Relaxed structures from a DFT study of interstitial H near the interface of amorphous ZrO2 on amorphous Al2O3

They can include metastable forms and reference structures, such as a clean host or a free molecule. Learned potentials proposed many of the starting structures, and made any amorphous part.

A periodic cell (Al52HO158Zr40, charge -2, net moment 1 μB), relaxed in r2SCAN:
251
Lattice="11 0 0 0 11 0 0 0 23.5601" pbc="T T T"
O 0.719 4.49 0.095
Al 3.286 7.122 0.077
Zr 0.049 6.551 0.152
Zr 4.634 2.235 0.438
O 7.003 7.203 0.447
Zr 1.122 9.455 0.384
O 9.62 3.071 0.483
O 3.741 5.398 0.528
O 2.326 0.144 0.556
Zr 8.144 1.761 0.819
O 10.166 8.324 1.001
Zr 4.491 9.958 1.032
O 1.712 7.533 1.227
Zr 8.055 8.758 1.153
O 4.386 7.76 1.402
O 8.577 10.905 1.422
O 0.849 1.915 1.641
O 7.445 4.961 1.562
O 6.309 9.765 1.75
Zr 5.38 5.8 1.876
O 4.394 1.05 1.995
O 5.006 3.665 1.983
Zr 0.001 3.787 2.141
O 10.291 5.825 2.086
O 0.782 9.803 2.37
O 7 1.671 2.585
O 3.338 9.858 2.693
Zr 2.069 0.572 2.765
O 1.649 4.267 3.028
Zr 10.579 8.014 3.046
Zr 2.953 7.913 3.237
O 8.529 9.034 3.211
O 6.671 6.728 3.346
Zr 8.341 5.386 3.352
O 3.944 6.14 3.36
Zr 7.381 10.797 3.373
O 9.495 3.552 3.529
Zr 5.188 2.407 3.604
O 1.268 6.994 3.882
O 3.305 1.574 4.107
O 6.954 3.969 4.215
O 8.982 0.648 4.33
O 9.41 6.942 4.412
O 0.966 0.719 4.458
O 6.104 9.633 4.502
Zr 2.643 4.989 4.568
O 4.398 3.924 4.694
Zr 7.464 7.972 4.922
O 10.973 8.945 4.941
Zr 8.364 2.516 5.025
O 3.451 8.405 5.129
O 6.439 1.522 5.156
O 1.796 3.385 5.603
Zr 10.407 10.766 5.557
O 7.528 6.02 5.751
O 8.575 9.439 5.862
Zr 2.34 1.409 5.965
Zr 5.847 4.766 5.983
Zr 10.943 7.12 6.046
O 10.202 5.102 6.214
O 1.625 5.896 6.164
Zr 4.766 9.451 6.172
O 4.165 0.432 6.318
O 10.073 1.974 6.285
O 4.189 5.928 6.464
O 7.738 3.461 6.713
O 6.416 8.302 6.66
O 1.321 10.859 6.772
O 4.878 3.26 7.183
Zr 0.732 4.108 7.185
Zr 5.79 1.418 7.415
O 1.181 8.114 7.407
Zr 8.53 5.26 7.541
O 7.793 0.79 7.593
O 9.969 10.456 7.613
Zr 2.894 6.901 7.687
O 9.65 7.181 7.669
Zr 7.794 9.579 7.743
O 1.638 2.338 7.893
O 6.448 5.277 7.976
O 3.766 8.76 7.995
O 5.833 10.366 7.986
Zr 9.537 1.593 8.235
O 10.029 3.742 8.43
O 1.56 5.439 8.537
Zr 0.775 9.853 8.45
H 7.723 7.826 8.779
O 3.983 1.02 8.925
Zr 5.106 4.227 9.011
O 6.175 2.422 9.23
O 4.115 6.075 9.428
O 0.062 0.807 9.509
O 8.586 5.559 9.579
Zr 4.314 10.075 9.567
O 8.593 9.75 9.706
Zr 2.23 1.782 9.784
O 3.221 3.657 9.794
Zr 9.377 7.511 9.865
O 2.192 10.425 9.857
O 0.063 8.711 10.027
O 8.922 2.176 10.101
O 5.8 8.562 10.207
O 2.296 7.413 10.283
Zr 2.122 5.335 10.48
Zr 9.603 4.071 10.599
O 0.819 3.714 10.653
O 5.787 10.996 10.768
Zr 5.59 1.939 11.123
O 5.606 4.094 11.067
O 10.625 6.074 11.081
Zr 4.494 7.29 11.076
Zr 7.301 9.709 11.233
Zr 10.149 0.827 11.413
O 3.671 1.639 11.482
O 3.661 9.114 11.492
O 8.4 7.883 11.582
Zr 1.541 8.948 11.55
O 1.25 1.425 11.781
O 8.18 0.439 12.001
O 8.252 4.486 12.168
O 3.253 5.931 12.21
O 6.16 6.594 12.238
O 10.14 2.704 12.258
Al 6.53 4.864 12.285
O 10.906 10.096 12.304
Al 0.842 3.163 12.37
Al 10.763 6.29 12.842
Al 2.703 1.226 12.921
O 6.431 2.162 12.967
O 1.134 7.455 13.026
Al 7.549 7.393 13.125
O 0.635 4.777 13.221
O 7 9.142 13.224
O 2.087 10.469 13.404
Al 8.102 1.396 13.544
O 2.193 2.909 13.546
O 9.103 6.364 13.694
Al 2.745 6.606 13.802
O 4.213 0.658 13.851
O 9.787 0.741 13.913
Al 0.291 10.679 14.048
Al 8.41 4.586 14.121
O 6.624 4.657 14.053
O 3.546 8.197 14.17
Al 5.592 1.554 14.416
Al 3.553 10.017 14.425
O 8.649 2.86 14.484
O 4.377 5.885 14.686
O 7.01 0.514 14.754
Al 1.514 4.075 14.834
O 6.77 7.32 14.928
Al 6.859 9.744 14.872
O 0.85 1.193 15.081
Al 10.216 2.119 15.107
O 1.943 5.817 15.242
Al 4.916 7.551 15.196
Al 5.41 4.644 15.308
O 10.812 9.64 15.403
O 10.834 3.82 15.509
O 5.184 9.511 15.454
O 5.206 2.856 15.562
O 8.224 9.187 15.848
O 8.429 5.218 15.97
O 3.027 10.753 15.96
Al 8.201 7.309 16.083
Al 2.182 1.31 16.223
O 2.382 3.172 16.166
O 9.979 7.079 16.389
O 9.639 1.222 16.527
Al 9.335 10.42 16.541
Al 10.232 5.176 16.605
Al 0.056 8.451 16.683
O 4.337 7.389 16.868
Al 2.238 6.226 16.98
O 5.861 4.893 17.066
Al 4.359 10.279 17.151
Al 5.488 2.414 17.314
O 1.628 7.903 17.321
O 5.251 0.749 17.368
O 7.235 2.833 17.545
Al 7.646 4.64 17.502
O 0.701 5.488 17.538
O 7.371 7.162 17.685
Al 8.498 1.639 17.765
O 10.348 9.687 17.821
O 8.022 10.959 17.823
O 2.454 1.519 17.932
Al 2.518 3.362 17.955
Al 5.631 7.63 18.01
O 9.565 4.333 18.093
O 3.182 5.166 18.054
O 5.574 9.359 18.21
O 2.996 10.047 18.384
O 4.381 3.15 18.568
Al 4.89 4.973 18.625
Al 2.15 8.633 18.857
Al 6.942 10.185 18.938
O 1.143 3.523 19.127
Al 0.13 5.034 19.216
O 7.614 5.093 19.245
O 9.137 2.023 19.332
Al 2.68 0.477 19.438
O 5.314 6.573 19.355
Al 10.688 10.346 19.437
Al 8.022 6.924 19.458
O 9.76 6.797 19.627
O 0.851 0.599 19.743
O 7.699 8.799 19.738
Al 8.802 3.807 19.77
O 0.691 8.951 19.814
O 1.144 6.21 20.143
O 3.059 7.897 20.144
O 6.703 0.401 20.269
Al 0.983 2.278 20.379
O 5.333 4.409 20.417
O 2.736 1.977 20.455
Al 3.967 3.189 20.564
Al 0.022 7.515 20.578
O 9.445 10.738 20.598
Al 8.269 1.24 20.729
O 10.238 4.229 20.727
O 3.744 10.613 20.744
O 7.828 3.007 21.047
Al 2.705 6.289 20.993
Al 5.712 6.043 21.167
O 7.273 6.901 21.173
O 2.98 4.503 21.326
Al 5.27 0.259 21.438
Al 3.964 8.853 21.372
Al 7.248 8.633 21.455
O 5.059 2.192 21.562
O 5.664 9.337 21.666
Al 6.369 3.413 21.839
O 4.325 6.927 21.915
O 0.429 2.386 22.076
O 0.049 8.033 22.263
Al 9.488 10.561 22.367
O 8.437 0.963 22.491
Al 10.336 3.844 22.539
O 6.361 5.02 22.569
O 1.952 6.337 22.632
O 8.382 9.222 22.65
O 9.397 5.492 22.936
O 3.119 8.909 23.016
Al 2.488 4.531 23.102
O 0.043 10.936 23.066
O 5.096 0.331 23.21
O 2.755 2.757 23.419
Al 1.258 1.512 23.477
O 6.577 2.66 23.49
Al 7.72 5.674 23.496

A periodic cell (Al52HO158Zr40, charge +1), relaxed in r2SCAN:
251
Lattice="11 0 0 0 11 0 0 0 23.5601" pbc="T T T"
O 0.687 4.502 0.14
Al 3.265 7.127 0.074
Zr 0.003 6.551 0.153
Zr 4.607 2.251 0.421
Zr 1.096 9.456 0.379
O 9.592 3.083 0.515
O 3.707 5.404 0.55
O 7.058 7.234 0.528
O 2.296 0.141 0.58
Zr 8.11 1.782 0.819
Zr 4.462 9.977 1.034
O 10.082 8.282 1.052
Zr 8.02 8.896 1.065
O 1.647 7.537 1.271
O 4.354 7.77 1.411
O 8.569 10.927 1.44
O 7.421 4.97 1.595
O 0.835 1.931 1.667
O 6.292 9.802 1.76
Zr 5.328 5.792 1.875
O 4.328 1.078 1.998
O 4.987 3.675 2.002
O 10.199 5.857 2.118
Zr 10.986 3.795 2.157
O 0.772 9.778 2.405
O 6.952 1.621 2.608
O 3.338 9.873 2.72
Zr 2.08 0.593 2.767
O 1.596 4.303 3.088
Zr 10.627 8.028 3.058
O 8.482 8.918 3.123
Zr 2.94 7.932 3.234
Zr 8.27 5.327 3.39
O 3.91 6.152 3.371
O 6.627 6.682 3.396
Zr 7.402 10.771 3.427
Zr 5.167 2.407 3.591
O 9.473 3.583 3.573
O 1.237 7.022 3.923
O 3.283 1.616 4.121
O 9.042 0.705 4.231
O 6.927 3.923 4.237
O 9.372 6.941 4.41
O 0.977 0.747 4.476
O 6.053 9.569 4.473
Zr 2.619 5.029 4.61
O 4.378 3.941 4.699
Zr 7.439 7.935 4.889
Zr 8.342 2.494 5.03
O 10.91 8.958 4.956
O 6.457 1.455 5.175
O 3.401 8.399 5.152
Zr 10.409 10.826 5.526
O 1.797 3.435 5.683
O 8.486 9.61 5.68
O 7.495 5.98 5.752
Zr 2.336 1.443 5.973
Zr 5.782 4.78 5.995
Zr 10.863 7.162 6.074
Zr 4.745 9.46 6.136
O 1.573 5.953 6.21
O 4.144 0.434 6.289
O 10.036 1.956 6.284
O 10.184 5.181 6.327
O 4.142 5.949 6.481
O 7.706 3.439 6.738
O 6.466 8.311 6.686
O 1.313 10.89 6.794
O 4.837 3.251 7.187
Zr 0.75 4.165 7.27
Zr 5.777 1.424 7.378
O 1.06 8.123 7.464
O 7.794 0.797 7.624
Zr 8.48 5.229 7.551
Zr 7.81 9.687 7.585
O 9.936 10.464 7.586
Zr 2.817 6.963 7.696
O 9.35 7.341 7.668
O 5.814 10.386 7.932
O 1.59 2.366 7.955
O 6.407 5.274 8.011
O 3.721 8.807 7.963
Zr 9.548 1.618 8.247
O 9.999 3.738 8.441
Zr 0.76 9.922 8.463
O 1.589 5.481 8.62
H 5.325 6.544 8.762
O 3.967 1.071 8.896
Zr 5.069 4.127 9.049
O 6.186 2.405 9.218
O 4.502 6.313 9.252
O 10.994 0.75 9.537
O 8.431 9.308 9.508
Zr 4.314 10.108 9.523
O 8.614 5.605 9.588
Zr 2.264 1.857 9.814
O 3.197 3.846 9.868
Zr 9.491 7.472 9.888
O 2.2 10.463 9.858
O 8.913 2.171 10.141
O 0.131 8.686 10.061
O 2.447 7.37 10.222
O 5.808 8.53 10.17
O 0.779 3.644 10.616
Zr 9.583 4.032 10.624
Zr 1.916 5.411 10.667
O 5.846 10.968 10.688
O 5.64 4.042 11.073
O 10.73 6.062 11.062
Zr 5.691 1.895 11.156
Zr 4.503 7.361 11.165
Zr 7.308 9.63 11.198
Zr 10.181 0.858 11.478
O 3.747 1.67 11.465
O 3.699 9.181 11.482
O 8.503 7.856 11.601
Zr 1.58 9.018 11.579
O 1.312 1.43 11.769
O 8.213 0.363 11.952
O 8.264 4.473 12.159
O 3.295 5.91 12.183
O 6.206 6.587 12.217
O 10.177 2.729 12.302
Al 6.54 4.851 12.291
O 10.959 10.111 12.304
Al 0.888 3.144 12.372
Al 2.774 1.232 12.915
Al 10.793 6.302 12.86
O 6.491 2.124 12.989
O 1.18 7.458 12.957
O 0.777 4.82 13.1
Al 7.598 7.36 13.128
O 6.998 9.109 13.168
O 2.127 10.467 13.392
Al 8.121 1.344 13.554
O 2.229 2.897 13.551
O 9.154 6.319 13.681
O 4.267 0.639 13.825
Al 2.802 6.57 13.805
O 9.827 0.741 13.867
O 6.641 4.647 14.051
O 3.6 8.178 14.09
Al 0.334 10.683 14.076
Al 8.425 4.557 14.154
Al 3.601 10.007 14.42
Al 5.631 1.525 14.45
O 8.653 2.826 14.484
O 7.043 0.46 14.742
O 4.404 5.872 14.657
Al 1.566 4.071 14.843
Al 6.873 9.69 14.848
O 6.807 7.328 14.904
O 0.865 1.197 15.082
Al 10.234 2.126 15.097
O 1.964 5.823 15.232
Al 4.94 7.543 15.182
Al 5.424 4.628 15.312
O 10.845 3.861 15.421
O 5.195 9.485 15.423
O 10.832 9.631 15.394
O 5.219 2.843 15.559
O 8.243 9.178 15.838
O 3.047 10.758 15.942
O 8.436 5.213 15.964
Al 8.212 7.316 16.105
Al 2.194 1.31 16.235
O 2.392 3.173 16.175
O 9.988 7.079 16.386
O 9.647 1.226 16.511
Al 10.245 5.188 16.597
Al 9.326 10.424 16.552
Al 0.063 8.454 16.69
O 4.332 7.371 16.841
Al 2.26 6.238 16.988
O 5.859 4.895 17.064
Al 4.341 10.296 17.17
Al 5.494 2.421 17.326
O 1.632 7.907 17.335
O 5.269 0.749 17.352
O 7.24 2.844 17.529
Al 7.649 4.649 17.503
O 0.719 5.481 17.524
O 7.355 7.162 17.68
Al 8.506 1.656 17.754
O 10.352 9.694 17.817
O 8.023 10.974 17.815
O 2.47 1.526 17.941
Al 2.525 3.371 17.969
Al 5.612 7.633 18.005
O 9.571 4.356 18.091
O 3.191 5.168 18.065
O 5.551 9.362 18.194
O 2.977 10.062 18.393
O 4.395 3.154 18.59
Al 4.9 4.978 18.637
Al 2.132 8.646 18.874
Al 6.914 10.214 18.912
O 1.146 3.533 19.134
Al 0.134 5.039 19.21
O 7.602 5.103 19.246
O 9.109 2.054 19.332
O 5.306 6.587 19.363
Al 10.679 10.367 19.428
Al 2.663 0.492 19.454
Al 7.997 6.936 19.462
O 9.731 6.829 19.646
O 0.836 0.623 19.748
O 7.661 8.82 19.714
Al 8.795 3.83 19.78
O 0.675 8.974 19.837
O 1.119 6.229 20.15
O 3.044 7.908 20.16
O 6.676 0.416 20.269
Al 0.969 2.299 20.392
O 5.323 4.429 20.45
O 2.723 1.991 20.476
Al 3.952 3.205 20.58
Al 10.998 7.537 20.591
O 9.426 10.776 20.574
Al 8.236 1.273 20.723
O 10.238 4.237 20.735
O 3.726 10.624 20.762
Al 2.677 6.301 21
O 7.819 3.04 21.072
Al 5.688 6.074 21.185
O 7.251 6.931 21.191
O 2.959 4.518 21.345
Al 5.251 0.278 21.446
Al 7.223 8.67 21.419
Al 3.941 8.87 21.385
O 5.043 2.216 21.595
O 5.641 9.354 21.708
Al 6.351 3.457 21.85
O 4.297 6.947 21.945
O 0.406 2.397 22.097
O 0.028 8.056 22.296
Al 9.493 10.61 22.324
O 8.421 0.989 22.497
Al 10.305 3.842 22.546
O 6.329 5.061 22.611
O 8.374 9.273 22.607
O 1.918 6.345 22.65
O 9.373 5.491 22.945
O 3.076 8.92 23.039
Al 2.453 4.54 23.111
O 0.023 10.948 23.087
O 5.075 0.351 23.228
O 2.723 2.768 23.437
Al 1.235 1.523 23.491
O 6.556 2.697 23.513
Al 7.705 5.696 23.518

A periodic cell (Al52HO158Zr40, charge +1), relaxed in r2SCAN:
251
Lattice="11 0 0 0 11 0 0 0 23.5601" pbc="T T T"
O 0.699 4.499 0.113
Zr 0.008 6.532 0.184
Zr 1.098 9.456 0.343
Zr 4.606 2.244 0.43
O 2.305 0.132 0.512
O 9.594 3.076 0.505
O 3.804 5.364 0.505
O 6.981 7.195 0.533
Zr 8.093 1.791 0.81
Zr 4.422 9.983 1.014
O 9.924 8.174 1.061
Zr 7.958 8.86 1.073
O 1.417 7.593 1.437
O 4.323 7.734 1.408
O 8.486 10.911 1.426
O 0.833 1.91 1.626
O 7.438 4.943 1.581
O 6.213 9.752 1.823
Zr 5.377 5.753 1.893
O 4.305 1.044 1.992
O 4.987 3.65 2.022
Zr 10.981 3.76 2.147
O 10.198 5.754 2.112
O 0.63 9.888 2.316
O 6.927 1.63 2.6
O 3.223 9.827 2.646
Zr 2.023 0.579 2.738
O 1.627 4.288 3.024
Zr 10.684 8.054 3.004
O 8.444 8.954 3.146
Zr 2.945 7.876 3.211
Zr 8.327 5.303 3.372
O 3.944 6.123 3.379
O 6.675 6.679 3.366
Zr 7.348 10.777 3.391
Zr 5.136 2.379 3.612
O 9.476 3.519 3.565
O 1.249 6.992 3.969
O 3.247 1.583 4.103
O 6.945 3.932 4.225
O 8.953 0.627 4.315
O 9.417 6.945 4.343
O 0.918 0.743 4.445
Zr 2.619 4.984 4.572
O 6.133 9.575 4.633
O 4.378 3.915 4.718
Zr 7.517 7.903 4.855
O 10.961 8.964 4.903
Zr 8.329 2.48 5.053
O 3.409 8.462 5.086
O 6.406 1.497 5.194
Zr 10.408 10.784 5.543
O 1.764 3.408 5.622
O 7.557 5.994 5.712
O 8.572 9.429 5.811
Zr 2.275 1.424 5.948
Zr 5.838 4.758 5.97
Zr 10.947 7.144 6.032
Zr 4.673 9.518 6.141
O 1.641 5.914 6.195
O 4.091 0.452 6.306
O 10.041 1.972 6.273
O 10.223 5.172 6.268
O 4.223 6 6.473
O 7.7 3.485 6.723
O 6.444 8.166 6.781
O 1.282 10.852 6.759
O 4.888 3.325 7.212
Zr 0.762 4.148 7.232
H 6.265 7.372 7.322
Zr 5.763 1.466 7.444
O 1.118 8.11 7.432
O 7.816 0.852 7.635
Zr 8.544 5.249 7.557
Zr 7.863 9.777 7.644
O 9.946 10.502 7.625
Zr 2.89 6.911 7.705
O 9.445 7.252 7.708
O 1.593 2.332 7.91
O 5.849 10.381 7.865
O 6.449 5.428 7.956
O 3.775 8.776 7.953
Zr 9.616 1.643 8.262
O 10.039 3.764 8.436
Zr 0.788 9.883 8.481
O 1.558 5.479 8.574
O 4.064 1.051 8.908
Zr 5.15 4.287 9.041
O 6.236 2.483 9.21
O 4.129 6.108 9.442
O 0.06 0.768 9.537
O 8.428 9.28 9.503
Zr 4.357 10.081 9.546
O 8.593 5.572 9.603
Zr 2.282 1.81 9.799
O 3.269 3.677 9.763
O 2.246 10.465 9.806
Zr 9.516 7.43 9.921
O 8.97 2.18 10.131
O 5.814 8.521 10.142
O 0.095 8.73 10.057
O 2.326 7.439 10.319
Zr 2.16 5.348 10.517
O 0.878 3.704 10.646
Zr 9.622 4.063 10.65
O 5.903 10.987 10.649
Zr 5.648 1.925 11.09
O 5.624 4.08 11.077
O 10.689 6.064 11.101
Zr 4.509 7.315 11.115
Zr 7.323 9.628 11.215
Zr 10.222 0.861 11.479
O 3.735 1.617 11.46
O 3.721 9.174 11.461
O 8.494 7.861 11.609
Zr 1.597 8.969 11.608
O 1.324 1.438 11.773
O 8.254 0.342 11.942
O 8.27 4.469 12.163
O 3.29 5.923 12.208
O 6.207 6.587 12.216
O 10.214 2.744 12.284
Al 6.548 4.853 12.298
O 10.971 10.111 12.307
Al 0.925 3.178 12.38
Al 2.771 1.224 12.926
O 6.492 2.11 12.926
Al 10.808 6.288 12.884
O 1.167 7.468 13.03
Al 7.594 7.361 13.133
O 0.734 4.797 13.208
O 6.988 9.112 13.175
O 2.135 10.465 13.413
Al 8.133 1.346 13.525
O 2.259 2.903 13.557
O 9.142 6.323 13.696
O 4.274 0.636 13.823
Al 2.784 6.583 13.818
O 9.839 0.752 13.86
O 6.637 4.626 14.056
O 3.594 8.187 14.118
Al 0.339 10.681 14.074
Al 8.426 4.561 14.158
Al 5.643 1.538 14.399
Al 3.61 10.013 14.437
O 8.661 2.828 14.465
O 7.046 0.473 14.723
O 4.403 5.862 14.661
Al 1.55 4.086 14.851
O 6.8 7.32 14.905
Al 6.87 9.704 14.85
O 0.872 1.202 15.079
Al 10.238 2.128 15.096
Al 4.936 7.533 15.181
Al 5.414 4.61 15.312
O 1.968 5.831 15.26
O 5.201 9.491 15.445
O 10.827 9.643 15.406
O 10.845 3.841 15.486
O 5.234 2.809 15.569
O 8.239 9.18 15.835
O 8.435 5.209 15.972
O 3.076 10.791 15.958
Al 8.214 7.311 16.089
Al 2.195 1.33 16.231
O 2.4 3.188 16.178
O 9.986 7.079 16.388
O 9.651 1.224 16.506
Al 9.331 10.422 16.549
Al 10.247 5.188 16.615
Al 0.059 8.453 16.691
O 4.317 7.351 16.841
Al 2.266 6.252 17.001
O 5.849 4.887 17.064
Al 4.341 10.3 17.19
Al 5.502 2.4 17.342
O 1.628 7.92 17.346
O 5.3 0.724 17.484
Al 7.638 4.663 17.51
O 7.245 2.849 17.55
O 0.713 5.511 17.555
O 7.357 7.15 17.669
Al 8.517 1.661 17.752
O 10.345 9.686 17.826
O 8.023 10.982 17.806
O 2.453 1.536 17.941
Al 2.512 3.381 17.97
Al 5.611 7.613 17.989
O 9.565 4.37 18.111
O 3.175 5.175 18.094
O 5.527 9.333 18.201
O 2.966 10.067 18.405
O 4.38 3.15 18.581
Al 4.885 4.966 18.629
Al 2.116 8.656 18.883
Al 6.873 10.245 18.877
O 1.132 3.544 19.136
Al 0.12 5.052 19.227
O 9.131 2.043 19.332
O 7.596 5.116 19.26
O 5.307 6.573 19.349
Al 2.648 0.504 19.448
Al 8.007 6.961 19.445
Al 10.663 10.363 19.433
O 0.821 0.622 19.743
O 9.736 6.849 19.657
O 7.65 8.848 19.68
Al 8.786 3.825 19.774
O 0.668 8.979 19.862
O 1.092 6.22 20.223
O 3.028 7.904 20.167
O 6.671 0.416 20.271
Al 0.943 2.299 20.377
O 5.309 4.415 20.436
O 2.7 1.997 20.478
Al 3.933 3.206 20.579
Al 10.988 7.55 20.625
O 9.415 10.762 20.59
Al 8.237 1.262 20.713
O 10.22 4.232 20.74
O 3.713 10.64 20.768
O 7.799 3.018 21.043
Al 2.67 6.299 21.011
Al 5.738 6.057 21.13
O 7.267 6.962 21.17
Al 5.25 0.289 21.444
O 2.948 4.526 21.355
Al 7.216 8.699 21.382
Al 3.939 8.895 21.352
O 5.021 2.214 21.599
O 5.631 9.363 21.691
Al 6.342 3.444 21.83
O 4.352 6.935 21.898
O 0.396 2.389 22.085
O 0.053 8.068 22.338
Al 9.463 10.603 22.341
O 8.409 0.996 22.497
Al 10.308 3.842 22.539
O 6.377 5.054 22.555
O 8.333 9.272 22.62
O 1.986 6.384 22.726
O 9.379 5.496 22.945
O 3.108 8.883 23.036
Al 2.472 4.537 23.123
O 0.003 10.934 23.082
O 5.106 0.348 23.234
O 2.728 2.764 23.436
Al 1.241 1.517 23.454
O 6.545 2.708 23.506
Al 7.71 5.69 23.508
Al 3.474 7.081 23.516
